Relaxed surfaces of Ca6Mg2O (Fm-3m)

Miller indices refer to the conventional cell with roughly a = 10.3 Å. A slab's termination, or an adsorbate's site, needn't be the most stable one. Unless it was free, the lattice is the bulk crystal's, which may come from another functional.

A (331) slab (30 Ca, 10 Mg and 5 O atoms), relaxed in r2SCAN+rVV10:
45
Lattice="7.2185 0 0 3.6092 15.7323 0 0 0 25.6928" pbc="T T F"
Ca 1.78 0.01 7.634
Ca 5.439 0.01 7.634
Ca 3.609 7.757 7.669
Mg 7.218 8.236 7.762
Ca 3.609 3.574 8.18
Mg 7.218 3.021 8.578
O 3.609 5.761 8.578
Ca 5.49 11.316 8.733
Ca 8.947 11.316 8.733
Ca 1.837 5.928 9.917
Ca 5.382 5.928 9.917
Mg 3.609 14.008 9.957
Ca 7.218 13.956 10.257
O 7.218 11.565 10.475
Ca 7.218 9.171 10.883
Mg 3.609 9.109 10.988
Ca 1.76 1.444 11.069
Ca 5.458 1.444 11.069
Ca 5.47 11.819 12.237
Ca 8.967 11.819 12.237
Mg 3.609 4.108 12.311
Ca 7.218 4.019 12.55
O 7.218 1.656 12.846
Ca 3.609 15.026 13.143
Mg 7.218 14.936 13.381
Ca 1.861 7.225 13.456
Ca 5.358 7.225 13.456
Ca 1.76 1.868 14.624
Ca 5.458 1.868 14.624
Mg 7.218 9.936 14.704
Ca 3.609 9.874 14.809
O 3.609 7.479 15.218
Ca 3.609 5.088 15.435
Mg 7.218 5.037 15.736
Ca 5.446 13.116 15.776
Ca 8.991 13.116 15.776
Ca 1.881 7.728 16.959
Ca 5.338 7.728 16.959
Mg 7.218 0.291 17.114
O 7.218 13.283 17.115
Ca 7.218 15.47 17.513
Mg 3.609 10.808 17.931
Ca 7.218 11.287 18.024
Ca 1.78 3.302 18.058
Ca 5.439 3.302 18.058

A (311) slab (24 Ca, 8 Mg and 4 O atoms), relaxed in r2SCAN+rVV10:
36
Lattice="7.2185 0 0 -3.6092 11.9705 0 0 0 25.9688" pbc="T T F"
Ca 0.002 3.787 7.524
Mg 3.609 3.254 7.818
Ca -1.666 9.354 7.754
Ca 1.668 9.353 7.754
O 0.002 10.773 8.548
Ca 1.922 0.507 8.967
Ca 5.3 0.507 8.966
Ca 3.61 6.387 9.144
Mg 0.001 6.668 9.248
Mg 3.612 9.779 10.624
Ca 0.001 9.932 10.716
Ca 1.866 3.856 10.768
Ca 5.352 3.856 10.767
O 3.61 5.472 11.468
Ca -1.895 7.035 12.131
Ca 1.897 7.035 12.132
Ca -0.001 0.943 12.233
Mg 3.609 1.124 12.176
Ca 3.61 4.498 13.735
Mg 0.001 4.317 13.793
Ca -1.897 10.377 13.837
Ca 1.895 10.377 13.838
O 3.608 11.94 14.501
Ca 1.743 1.585 15.201
Ca 5.476 1.585 15.202
Ca -0.001 7.48 15.253
Mg 3.607 7.633 15.345
Mg -0.001 10.744 16.721
Ca 3.609 11.025 16.825
Ca 1.688 4.934 17.001
Ca 5.528 4.935 17.003
O -0.002 6.639 17.42
Mg 0 2.187 18.15
Ca -1.668 8.059 18.215
Ca 1.666 8.057 18.215
Ca 3.608 1.654 18.445

A (100) slab (18 Ca, 6 Mg and 3 O atoms), relaxed in r2SCAN+rVV10 with the first 9 atoms held:
27
Lattice="7.2185 0 0 0 7.2185 0 0 0 27.8778" pbc="T T F"
Ca 3.609 3.609 12.614
Mg 3.609 0 12.711
Mg 0 3.609 12.711
Ca 0 0 12.809
O 0 0 15.264
Ca 1.736 1.736 15.264
Ca 5.483 1.736 15.264
Ca 1.736 5.483 15.264
Ca 5.483 5.483 15.264
Ca 0 0 7.394
Ca 3.609 3.609 7.657
Mg 3.609 0 7.816
Mg 0 3.609 7.816
O 3.609 3.609 10.135
Ca 1.879 1.879 10.152
Ca 5.34 1.879 10.152
Ca 1.879 5.34 10.152
Ca 5.34 5.34 10.152
Ca 0 0 17.731
Ca 3.609 3.609 17.823
Mg 3.609 0 17.853
Mg 0 3.609 17.853
O 3.609 3.609 20.163
Ca 1.917 1.917 20.332
Ca 5.302 1.917 20.332
Ca 1.917 5.302 20.332
Ca 5.302 5.302 20.332

A (111) slab (18 Ca, 6 Mg and 3 O atoms), relaxed in r2SCAN+rVV10:
27
Lattice="7.2185 0 0 -3.6092 6.2514 0 0 0 29.7547" pbc="T T F"
Ca 0 2.008 7.59
Mg 3.609 2.084 7.608
Ca -1.87 5.247 7.59
Ca 1.87 5.247 7.59
O 0 0 8.962
Ca 1.738 1.003 10.409
Ca 5.481 1.003 10.409
Mg 0 4.168 10.446
Ca 3.609 4.245 10.409
Mg 0 0 13.411
Ca -1.734 3.167 13.458
Ca 1.734 3.167 13.458
Ca 0 6.169 13.458
O 0 4.168 14.877
Mg 3.609 2.084 16.344
Ca 0 2.166 16.296
Ca -1.734 5.168 16.296
Ca 1.734 5.168 16.296
Ca 1.871 1.081 19.345
Ca 5.347 1.081 19.345
Ca 3.609 4.09 19.345
Mg 0 4.168 19.309
O 3.609 2.084 20.793
Mg 0 0 22.146
Ca 3.609 0.076 22.164
Ca 1.87 3.088 22.164
Ca 5.348 3.088 22.164

A (221) slab (42 Ca, 14 Mg and 7 O atoms), relaxed in r2SCAN+rVV10 with the first 23 atoms held:
63
Lattice="7.2185 0 0 0 21.6554 0 0 0 26.9299" pbc="T T F"
Ca 1.873 6.594 11.699
Ca 5.345 6.594 11.699
O 0 12.031 11.764
Ca 1.873 17.468 11.828
Ca 5.345 17.468 11.828
Mg 3.609 9.625 12.614
Ca 0 9.716 12.582
Ca 3.609 20.361 12.647
Mg 0 20.452 12.614
Ca 1.736 12.609 13.4
Ca 5.483 12.609 13.4
Ca 1.736 1.828 13.53
Ca 5.483 1.828 13.53
O 3.609 18.046 13.465
Ca 0 4.721 14.348
Mg 3.609 4.812 14.316
Mg 0 15.64 14.316
Ca 3.609 15.732 14.283
Ca 1.873 18.625 15.102
Ca 5.345 18.625 15.102
O 0 2.406 15.166
Ca 1.873 7.843 15.231
Ca 5.345 7.843 15.231
Ca 0 1.745 7.412
Mg 3.609 2.388 7.734
Ca 1.834 15.905 8.438
Ca 5.385 15.905 8.438
Ca 1.853 5.298 8.461
Ca 5.365 5.298 8.461
O 0 0.021 8.748
Ca 0 19.446 8.847
Ca 3.609 8.282 9.25
Mg 3.609 18.965 9.207
Mg 0 8.366 9.297
Ca 1.758 0.489 10.023
Ca 5.461 0.489 10.023
O 3.609 5.994 10.051
Ca 1.719 11.558 10.081
Ca 5.5 11.558 10.081
Mg 0 3.572 10.917
Ca 3.609 3.687 10.947
Mg 3.609 14.414 10.985
Ca 0 14.377 11.173
Ca 0 0.06 15.757
Mg 3.609 0.023 15.945
Ca 3.609 10.75 15.983
Mg 0 10.865 16.013
Ca 1.719 2.879 16.848
Ca 5.5 2.879 16.848
O 3.609 8.443 16.879
Ca 1.758 13.948 16.907
Ca 5.461 13.948 16.907
Mg 0 6.071 17.632
Ca 3.609 6.155 17.68
Mg 3.609 17.127 17.723
Ca 0 16.646 18.083
O 0 14.416 18.182
Ca 1.853 9.139 18.468
Ca 5.365 9.139 18.468
Ca 1.834 20.187 18.492
Ca 5.385 20.187 18.492
Mg 3.609 12.049 19.196
Ca 0 12.692 19.518

A (211) slab (30 Ca, 10 Mg and 5 O atoms), relaxed in r2SCAN+rVV10:
45
Lattice="7.2185 0 0 0 17.6816 0 0 0 25.3596" pbc="T T F"
Ca 1.672 16.265 7.756
Ca 5.547 16.265 7.756
Ca 3.609 13.139 8.425
Ca 3.609 4.964 8.513
Mg 0 13.271 8.521
Mg 0 4.365 8.707
O 0 17.533 8.759
Ca 1.692 1.474 9.426
Ca 5.526 1.474 9.426
Ca 1.88 10.347 9.61
Ca 5.339 10.347 9.61
O 3.609 11.79 10.501
Ca 0 7.19 10.606
Mg 3.609 16.227 10.636
Mg 3.609 7.485 10.733
Ca 0 16.387 10.773
Ca 1.893 13.261 11.443
Ca 5.325 13.261 11.443
Ca 1.739 4.442 11.714
Ca 5.48 4.442 11.714
Mg 0 10.257 12.605
Ca 3.609 10.471 12.641
Ca 3.609 1.317 12.718
O 0 5.894 12.68
Mg 0 1.53 12.754
Ca 1.739 7.345 13.645
Ca 5.48 7.345 13.645
Ca 1.893 16.209 13.916
Ca 5.325 16.209 13.916
Mg 3.609 4.303 14.626
Ca 0 13.083 14.587
Mg 3.609 13.242 14.723
Ca 0 4.598 14.754
O 3.609 17.679 14.858
Ca 1.88 1.441 15.75
Ca 5.339 1.441 15.75
Ca 1.692 10.314 15.934
Ca 5.526 10.314 15.934
O 0 11.937 16.6
Mg 0 7.422 16.653
Ca 3.609 6.824 16.846
Mg 0 16.198 16.838
Ca 3.609 16.33 16.935
Ca 1.672 13.204 17.604
Ca 5.547 13.204 17.604

A (211) slab (30 Ca, 10 Mg and 5 O atoms), relaxed in r2SCAN+rVV10:
45
Lattice="7.2185 0 0 0 17.6816 0 0 0 25.5184" pbc="T T F"
Ca 4.878 1.785 7.579
Ca 4.911 10.63 7.617
Ca 0.237 16.732 8.438
Mg 3.674 7.446 8.713
Ca 0.067 7.596 8.703
Mg 3.829 16.37 8.672
O 3.883 11.925 8.976
Ca 2.027 13.132 9.166
Ca 1.672 4.46 9.412
Ca 5.436 13.356 9.688
Ca 5.414 4.672 9.83
O 0.05 5.971 10.63
Ca 3.576 10.437 10.649
Mg 7.04 1.62 10.662
Mg 0.041 10.423 10.656
Ca 3.404 1.463 10.821
Ca 1.845 7.259 11.606
Ca 5.622 7.373 11.728
Ca 1.864 16.23 11.675
Ca 5.34 16.331 11.75
Mg 3.663 4.384 12.746
Ca 0.179 4.481 12.671
O 3.525 0 12.759
Ca 0.179 13.201 12.847
Mg 3.663 13.297 12.773
Ca 5.34 1.351 13.768
Ca 1.864 1.451 13.843
Ca 5.622 10.308 13.79
Ca 1.845 10.422 13.912
Ca 3.404 16.218 14.698
Ca 3.576 7.244 14.869
Mg 0.041 7.258 14.862
O 0.05 11.71 14.888
Mg 7.04 16.062 14.856
Ca 5.414 13.01 15.688
Ca 5.436 4.326 15.83
Ca 1.672 13.221 16.107
Ca 2.027 4.55 16.353
O 3.883 5.757 16.542
Mg 3.829 1.312 16.846
Ca 0.067 10.086 16.815
Mg 3.674 10.235 16.806
Ca 0.237 0.949 17.081
Ca 4.911 7.052 17.902
Ca 4.878 15.896 17.939

A (531) slab (36 Ca, 12 Mg and 6 O atoms), relaxed in r2SCAN+rVV10 with the first 18 atoms held:
54
Lattice="12.5028 0 0 -2.0838 12.3279 0 0 0 24.6091" pbc="T T F"
Mg 8.335 5.636 11.01
Ca 2.004 5.662 10.961
Ca 7.254 11.712 11.027
Ca 1.002 11.833 11.093
O 6.251 9.51 11.442
Ca -1.002 7.187 11.791
Ca 0.079 1.03 11.922
Mg 6.251 1.057 11.873
Ca 5.249 7.308 11.857
Mg 2.084 8.806 12.736
Ca 8.256 8.832 12.687
Ca 3.086 2.554 12.752
Ca 9.337 2.675 12.818
O 2.084 0.352 13.167
Ca 5.249 10.357 13.517
Mg 0 4.227 13.599
Ca 6.331 4.2 13.648
Ca -1.002 10.478 13.582
Ca 2.331 4.658 7.205
Ca 6.809 5.053 7.334
Ca 0.187 11.385 7.546
Mg 6.298 11.695 7.821
Ca 5.398 1.291 8.106
Ca 11.564 0.75 8.267
O 6.446 3.214 8.395
Ca 10.679 6.865 8.433
Mg 4.302 7.075 8.536
Mg 2.106 2.171 9.31
Ca 8.369 2.581 9.274
Ca 1.14 8.264 9.254
Ca 7.313 8.644 9.341
O -0.088 6.376 9.909
Mg 10.493 10.162 10.028
Ca 5.197 4.016 10.083
Ca 11.724 4.134 10.074
Ca 4.251 10.215 10.132
Ca 9.114 5.728 14.535
Ca 3.138 5.846 14.526
Ca 2 11.976 14.478
Mg 8.261 12.029 14.581
O 8.423 3.486 14.701
Ca 1.022 1.218 15.268
Ca -0.033 7.282 15.336
Mg 6.229 7.692 15.299
Ca 7.195 1.598 15.355
Mg 4.033 2.788 16.073
Ca 10.159 2.998 16.176
O 1.89 6.649 16.214
Ca 9.274 9.112 16.342
Ca 2.937 8.571 16.503
Mg -0.046 10.496 16.788
Ca 6.065 10.805 17.063
Ca 1.526 4.809 17.275
Ca 6.005 5.205 17.404

A (110) slab (18 Ca, 6 Mg and 3 O atoms), relaxed in r2SCAN+rVV10 with the first 9 atoms held:
27
Lattice="7.2185 0 0 0 10.2085 0 0 0 24.1119" pbc="T T F"
Ca 1.873 5.104 11.119
Ca 5.345 5.104 11.119
Ca 1.736 0 11.257
Ca 5.483 0 11.257
O 0 0 12.993
Ca 0 2.455 12.993
Mg 3.609 2.552 12.993
Mg 3.609 7.656 12.993
Ca 0 7.754 12.993
Ca 1.775 0 7.562
Ca 5.444 0 7.562
Ca 1.873 5.104 7.683
Ca 5.345 5.104 7.683
Mg 0 2.554 9.307
O 3.609 5.104 9.334
Mg 0 7.654 9.307
Ca 3.609 2.643 9.481
Ca 3.609 7.566 9.481
Ca 1.745 0 14.764
Ca 5.473 0 14.764
Ca 1.851 5.104 14.834
Ca 5.367 5.104 14.834
O 3.609 5.104 16.207
Mg 0 2.54 16.447
Mg 0 7.668 16.447
Ca 3.609 3.009 16.854
Ca 3.609 7.199 16.854

A (211) slab (30 Ca, 10 Mg and 5 O atoms), relaxed in r2SCAN+rVV10 with the first 18 atoms held:
45
Lattice="7.2185 0 0 0 17.6816 0 0 0 24.5162" pbc="T T F"
Ca 3.609 10.37 10.596
Mg 0 1.473 10.675
O 0 5.894 10.675
Mg 0 10.314 10.675
Ca 3.609 1.417 10.755
Ca 1.736 7.311 11.678
Ca 5.483 7.311 11.678
Ca 1.873 16.264 11.757
Ca 5.345 16.264 11.757
Ca 0 4.477 12.68
O 3.609 0 12.759
Mg 3.609 4.42 12.759
Ca 0 13.205 12.839
Mg 3.609 13.261 12.759
Ca 1.873 1.417 13.761
Ca 5.345 1.417 13.761
Ca 1.736 10.37 13.841
Ca 5.483 10.37 13.841
Ca 1.811 1.581 7.567
Ca 5.408 1.581 7.567
Ca 1.926 10.492 7.629
Ca 5.293 10.492 7.629
Ca 0 16.207 8.432
Ca 0 7.375 8.634
Mg 3.609 7.485 8.637
Mg 3.609 16.361 8.624
O 3.609 11.678 8.718
Ca 1.943 13.218 9.577
Ca 5.275 13.218 9.577
Ca 1.766 4.539 9.714
Ca 5.452 4.539 9.714
Mg 0 7.36 14.703
Mg 0 16.088 14.671
O 0 11.781 14.842
Ca 3.609 16.296 14.785
Ca 3.609 7.404 15.295
Ca 1.698 13.188 15.848
Ca 5.52 13.188 15.848
Ca 1.881 4.433 16.088
Ca 5.337 4.433 16.088
O 3.609 5.575 16.33
Mg 3.609 1.419 16.745
Mg 3.609 10.573 16.742
Ca 0 10.143 16.786
Ca 0 0.818 16.951

A (310) slab (42 Ca, 14 Mg and 7 O atoms), relaxed in r2SCAN+rVV10:
63
Lattice="10.2085 0 0 0 16.141 0 0 0 26.5032" pbc="T T F"
Ca 0 2.949 7.453
Ca 5.104 10.594 7.562
Ca 2.123 12.858 8.311
Ca 8.086 12.858 8.311
Mg 2.514 4.979 8.608
Mg 7.694 4.979 8.608
Ca 0 7.6 8.733
O 0 13.215 8.793
Ca 5.104 7.272 9.12
Ca 5.104 15.466 9.22
Ca 0 15.38 9.26
Ca 2.777 1.703 9.909
Ca 7.431 1.703 9.909
Mg 2.636 9.688 9.99
Mg 7.572 9.688 9.99
O 5.104 1.484 10.196
Ca 5.104 3.915 10.733
Ca 0 4.275 10.821
Ca 0 12.057 10.757
Ca 5.104 12.099 10.841
Ca 2.363 6.505 11.649
Ca 7.846 6.505 11.649
Mg 2.589 14.544 11.551
Mg 7.62 14.544 11.551
O 0 6.407 11.955
Ca 5.104 0.821 12.4
Ca 0 0.916 12.443
Ca 0 8.704 12.463
Ca 5.104 8.99 12.5
Mg 2.569 3.228 13.252
Mg 7.64 3.228 13.252
Ca 2.678 11.299 13.252
O 5.104 11.299 13.252
Ca 7.53 11.299 13.252
Ca 5.104 13.608 14.004
Ca 0 13.893 14.04
Ca 0 5.54 14.06
Ca 5.104 5.635 14.103
O 0 0.05 14.548
Ca 2.363 16.092 14.854
Ca 7.846 16.092 14.854
Mg 2.589 8.053 14.952
Mg 7.62 8.053 14.952
Ca 0 2.182 15.682
Ca 0 10.541 15.746
Ca 5.104 10.498 15.662
Ca 5.104 2.542 15.77
O 5.104 4.972 16.307
Mg 2.636 12.91 16.514
Mg 7.572 12.91 16.514
Ca 2.777 4.753 16.595
Ca 7.431 4.753 16.595
Ca 0 7.217 17.243
Ca 5.104 7.131 17.283
Ca 5.104 15.326 17.383
O 0 9.382 17.71
Ca 0 14.997 17.771
Mg 2.514 1.478 17.895
Mg 7.694 1.478 17.895
Ca 2.123 9.74 18.192
Ca 8.086 9.74 18.192
Ca 5.104 12.003 18.941
Ca 0 3.507 19.05

A (511) slab (72 Ca, 24 Mg and 12 O atoms), relaxed in r2SCAN+rVV10:
108
Lattice="14.437 0 0 -3.6092 18.7542 0 0 0 26.8077" pbc="T T F"
Ca 10.823 11.341 7.848
Ca 3.619 11.377 7.864
O -0.002 0.566 7.977
Ca 1.725 1.721 8.04
Ca 12.709 1.722 8.04
Ca 5.393 1.765 8.055
Ca 9.041 1.759 8.055
Mg 0.007 11.205 8.21
Mg 7.218 11.176 8.233
Ca 1.689 5.384 9.001
Ca 5.529 5.379 8.98
Ca 8.909 5.374 8.975
Ca 12.751 5.383 9.004
Ca 7.197 14.633 9.025
Ca 0.018 14.656 9.01
Mg 10.825 14.423 9.235
Mg 3.608 14.455 9.279
Ca 10.826 17.832 9.492
O 7.222 6.843 9.661
O 0.003 6.871 9.657
Ca 3.606 17.819 9.79
Ca 1.677 8.616 9.855
Ca 5.546 8.595 9.895
Ca 8.899 8.588 9.892
Ca 12.768 8.613 9.858
Mg 0.064 18.106 10.007
Mg 7.152 18.096 10.006
Mg 7.219 2.76 10.865
Mg 0 2.894 10.986
Ca -1.707 12.232 10.986
Ca 1.701 12.236 11.004
Ca 5.51 12.225 11.015
Ca 8.932 12.219 10.996
Ca 3.602 2.874 11.083
Ca 10.833 2.87 11.082
O -0.008 13.927 11.508
O 7.222 13.921 11.503
Ca 7.224 6.214 11.884
Ca 0.005 6.294 11.902
Mg 3.595 6.27 11.873
Mg 10.848 6.264 11.874
Ca -1.711 15.563 11.91
Ca 8.925 15.558 11.91
Ca 5.515 15.546 11.985
Ca 1.697 15.552 11.983
Ca 1.868 0.437 12.821
Ca 12.568 0.434 12.817
Ca 5.353 0.446 12.862
Ca 9.083 0.441 12.861
Mg -0.001 9.74 12.889
Mg 7.224 9.731 12.875
Ca 3.585 9.687 12.955
Ca 10.854 9.684 12.956
O 3.609 2.086 13.405
O 10.828 2.081 13.403
Ca 5.354 3.726 13.946
Ca 9.083 3.721 13.946
Ca -0.026 13.238 13.852
Mg 3.604 13.191 13.933
Ca 7.243 13.235 13.852
Mg 10.829 13.182 13.919
Ca 1.869 3.734 13.99
Ca 12.569 3.731 13.987
Ca 5.313 7.375 14.823
Ca 9.13 7.37 14.825
Ca 1.903 7.363 14.898
Ca 12.538 7.358 14.898
Ca 10.823 16.627 14.905
Mg -0.02 16.658 14.934
Ca 3.604 16.708 14.924
Mg 7.233 16.652 14.935
O 3.605 9.001 15.304
O 10.835 8.994 15.3
Ca 3.604 1.298 15.726
Ca 10.835 1.294 15.725
Mg 0 1.274 15.822
Ca -1.903 10.69 15.822
Ca 1.896 10.703 15.812
Ca 5.317 10.697 15.793
Ca 9.126 10.686 15.803
Mg 7.218 1.408 15.943
Mg 3.676 4.826 16.802
Mg 10.764 4.816 16.801
Ca -1.94 14.309 16.949
Ca 1.929 14.334 16.916
Ca 5.282 14.327 16.913
Ca 7.222 5.103 17.017
Ca 9.15 14.306 16.952
O 3.606 16.079 17.146
O 10.825 16.051 17.151
Ca 0.002 5.09 17.316
Mg 7.22 8.467 17.529
Mg 0.003 8.499 17.573
Ca 3.631 8.289 17.783
Ca 10.809 8.266 17.797
Ca -1.923 17.538 17.804
Ca 1.919 17.547 17.833
Ca 5.299 17.542 17.827
Ca 9.139 17.538 17.806
Mg 3.609 11.746 18.575
Mg 10.821 11.717 18.598
Ca 1.728 2.445 18.768
Ca 5.396 2.409 18.753
Ca 9.044 2.402 18.753
Ca 12.712 2.446 18.767
O 0.002 3.602 18.831
Ca 7.209 11.545 18.943
Ca 0.005 11.581 18.959

A (210) slab (30 Ca, 10 Mg and 5 O atoms), relaxed in r2SCAN+rVV10 with the first 13 atoms held:
45
Lattice="10.2085 0 0 -5.1042 11.4134 0 0 0 26.5204" pbc="T T F"
Mg -2.552 5.707 12.119
Mg 2.552 5.707 12.119
Ca 0 11.326 12.075
Ca 0 0.087 12.162
Ca 0 8.033 13.173
O 0 2.283 13.26
Ca 2.455 2.283 13.26
Ca 7.754 2.283 13.26
Ca 5.104 7.946 13.347
Ca 0 4.478 14.358
Ca 5.104 4.652 14.445
Mg -2.552 10.272 14.402
Mg 2.552 10.272 14.402
Ca -0.038 2.421 7.56
Mg -2.596 8.091 7.845
Ca 7.163 4.606 8.476
Ca 4.985 10.274 8.52
Ca 2.968 4.511 8.557
Ca -0.001 10.428 8.76
O 5.061 4.732 9.129
Mg 2.413 1.133 9.78
Mg 7.757 1.163 9.812
Ca 0.008 6.936 9.758
Ca 5.085 6.806 9.924
Ca 5.111 3.367 10.894
O 0.045 9.204 10.945
Ca -0.006 3.434 11.033
Ca -2.419 9.176 10.96
Ca 2.412 9.173 11.043
Ca 0.006 1.132 15.488
Ca 2.693 6.806 15.477
Ca 5.098 1.198 15.626
Ca -2.685 6.803 15.561
O 5.059 6.774 15.575
Ca 0.02 9.172 16.596
Mg 2.451 3.403 16.709
Mg 7.796 3.433 16.74
Ca 5.097 9.043 16.763
O 0.043 11.247 17.391
Ca 5.105 5.55 17.76
Ca 7.241 0.054 17.964
Ca 0.119 5.705 18
Ca -2.058 11.373 18.044
Mg -2.508 7.887 18.676
Ca 0.038 2.145 18.961

A (221) slab (42 Ca, 14 Mg and 7 O atoms), relaxed in r2SCAN+rVV10:
63
Lattice="7.2185 0 0 0 21.6554 0 0 0 28.5016" pbc="T T F"
Ca 1.682 1.707 7.71
Ca 5.537 1.707 7.71
Mg 3.609 4.611 8.565
Ca 0 4.655 8.698
O 0 2.46 9.121
Ca 1.896 7.81 9.338
Ca 5.323 7.81 9.338
Ca 0 20.294 9.269
Mg 3.609 21.284 9.785
Mg 0 10.782 10.095
Ca 3.609 10.755 10.204
Ca 1.727 13.995 10.788
Ca 5.491 13.995 10.788
Ca 1.682 2.419 10.917
Ca 5.536 2.419 10.917
O 3.609 8.432 10.866
Mg 3.609 17.082 11.407
Ca 0 16.983 11.596
Ca 3.609 5.774 11.704
Mg 0 5.887 11.866
O 0 14.556 12.355
Ca 1.866 20.12 12.523
Ca 5.353 20.12 12.523
Ca 1.892 8.868 12.562
Ca 5.326 8.868 12.562
Ca 0 12.155 13.197
Mg 3.609 12.149 13.359
Mg 0 1.119 13.695
Ca 3.609 1.114 13.821
Ca 1.709 15.097 14.04
Ca 5.51 15.097 14.04
O 3.609 20.452 14.251
Ca 1.709 4.152 14.462
Ca 5.51 4.152 14.462
Ca 3.609 18.135 14.68
Mg 0 18.13 14.807
Mg 3.609 7.101 15.143
Ca 0 7.094 15.305
Ca 1.892 10.381 15.939
Ca 5.326 10.381 15.939
Ca 1.866 20.785 15.979
Ca 5.353 20.785 15.979
O 0 4.693 16.147
Mg 0 13.362 16.636
Ca 3.609 13.475 16.798
Ca 0 2.266 16.906
Mg 3.609 2.167 17.095
O 3.609 10.817 17.635
Ca 1.682 16.83 17.585
Ca 5.536 16.83 17.585
Ca 1.727 5.254 17.714
Ca 5.491 5.254 17.714
Ca 3.609 8.494 18.298
Mg 0 8.468 18.406
Mg 3.609 19.621 18.716
Ca 1.896 11.439 19.164
Ca 5.323 11.439 19.164
Ca 0 20.611 19.232
O 0 16.79 19.38
Ca 0 14.594 19.804
Mg 3.609 14.638 19.937
Ca 1.682 17.542 20.791
Ca 5.537 17.542 20.791

A (221) slab (60 Ca, 20 Mg and 10 O atoms), relaxed in r2SCAN+rVV10:
90
Lattice="7.2185 0 0 0 21.6554 0 0 0 33.6059" pbc="T T F"
Ca 1.686 1.658 7.71
Ca 5.533 1.658 7.71
Mg 3.609 4.604 8.489
Ca 0 4.642 8.595
O 0 2.459 9.089
Ca 1.89 7.816 9.247
Ca 5.328 7.816 9.247
Ca 0 20.361 9.437
Mg 3.609 21.32 9.923
Mg 0 10.803 10.046
Ca 3.609 10.754 10.118
O 3.609 8.408 10.792
Ca 1.722 13.999 10.792
Ca 5.497 13.999 10.792
Ca 1.681 2.477 10.888
Ca 5.537 2.477 10.888
Ca 3.609 5.829 11.609
Mg 3.609 17.085 11.569
Ca 0 16.99 11.673
Mg 0 5.9 11.762
O 0 14.546 12.365
Ca 1.883 8.878 12.484
Ca 5.335 8.878 12.484
Ca 1.872 20.077 12.671
Ca 5.347 20.077 12.671
Ca 0 12.127 13.2
Mg 3.609 12.08 13.3
Mg 0 1.173 13.673
Ca 3.609 1.158 13.769
Ca 1.733 15.083 14.03
Ca 5.485 15.083 14.03
Ca 1.715 4.215 14.391
Ca 5.504 4.215 14.391
O 3.609 20.504 14.366
Mg 0 18.113 15.031
Ca 3.609 18.182 14.965
Mg 3.609 7.158 15.093
Ca 0 7.108 15.222
Ca 1.876 10.276 15.931
Ca 5.343 10.276 15.931
O 0 4.795 16.044
Ca 1.87 20.964 16.055
Ca 5.348 20.964 16.055
Mg 0 13.245 16.601
Ca 3.609 13.182 16.698
Ca 0 2.458 16.908
Mg 3.609 2.395 17.005
O 3.609 10.845 17.562
Ca 1.739 16.331 17.551
Ca 5.48 16.331 17.551
Ca 1.733 5.364 17.675
Ca 5.485 5.364 17.675
Ca 3.609 8.532 18.384
Mg 0 8.482 18.512
Ca 0 19.114 18.641
Mg 3.609 19.182 18.575
Ca 1.895 11.425 19.215
Ca 5.324 11.425 19.215
O 0 16.791 19.239
Ca 1.876 0.557 19.576
Ca 5.342 0.557 19.576
Ca 0 14.482 19.837
Mg 3.609 14.467 19.932
Mg 0 3.56 20.305
Ca 3.609 3.513 20.406
Ca 1.738 17.218 20.935
Ca 5.481 17.218 20.935
Ca 1.726 6.762 21.122
Ca 5.493 6.762 21.122
O 3.609 1.094 21.241
Mg 3.609 9.74 21.844
Ca 3.609 20.306 21.933
Ca 0 9.811 21.997
Mg 0 20.211 22.037
Ca 1.928 13.163 22.718
Ca 5.291 13.163 22.718
Ca 1.888 1.641 22.814
Ca 5.331 1.641 22.814
O 0 7.232 22.814
Ca 0 4.886 23.488
Mg 3.609 4.837 23.56
Mg 0 15.976 23.683
Ca 3.609 16.934 24.169
Ca 1.719 7.824 24.359
Ca 5.499 7.824 24.359
O 3.609 13.182 24.517
Ca 3.609 10.998 25.01
Mg 0 11.036 25.117
Ca 1.923 13.982 25.896
Ca 5.295 13.982 25.896

A (511) slab (36 Ca, 12 Mg and 6 O atoms), relaxed in r2SCAN+rVV10:
54
Lattice="7.2185 0 0 -3.6092 18.7542 0 0 0 25.8254" pbc="T T F"
Ca 0 0.84 7.653
Ca -1.931 10.205 7.671
Ca 1.931 10.205 7.671
Mg 3.609 0.814 7.786
O 3.609 11.781 8.228
Ca 3.609 4.374 8.309
Ca -1.913 13.455 8.465
Ca 1.913 13.455 8.465
Mg 0 4.101 8.759
Ca 0 7.473 9.483
Mg 3.609 7.689 9.499
Ca -1.858 17.105 9.462
Ca 1.858 17.105 9.462
O 3.609 18.746 9.911
Mg 0 11.111 10.449
Ca 1.75 1.695 10.467
Ca 5.468 1.695 10.467
Ca 3.609 11.201 10.512
Mg 3.609 14.628 11.384
Ca 1.752 5.276 11.51
Ca 5.467 5.276 11.51
Ca 0 14.515 11.506
O 0 6.954 11.917
Ca 1.71 8.613 12.338
Ca 5.509 8.613 12.338
Ca 3.609 18.098 12.286
Mg 0 18.056 12.397
Mg 0 2.782 13.428
Ca 3.609 2.74 13.539
Ca -1.71 12.225 13.487
Ca 1.71 12.225 13.487
O 0 13.884 13.908
Ca 0 6.323 14.319
Ca -1.752 15.562 14.315
Ca 1.752 15.562 14.315
Mg 3.609 6.21 14.441
Ca 3.609 9.637 15.313
Ca 1.859 0.389 15.358
Ca 5.359 0.389 15.358
Mg 0 9.727 15.376
O 3.609 2.092 15.914
Mg 3.609 13.149 16.326
Ca 0 13.365 16.342
Ca 1.858 3.732 16.363
Ca 5.36 3.732 16.363
Mg 0 16.737 17.066
Ca 1.913 7.383 17.361
Ca 5.305 7.383 17.361
Ca 3.609 16.464 17.516
O 3.609 9.057 17.597
Mg 0 1.27 18.039
Ca 3.609 1.244 18.172
Ca -1.931 10.633 18.155
Ca 1.931 10.633 18.155
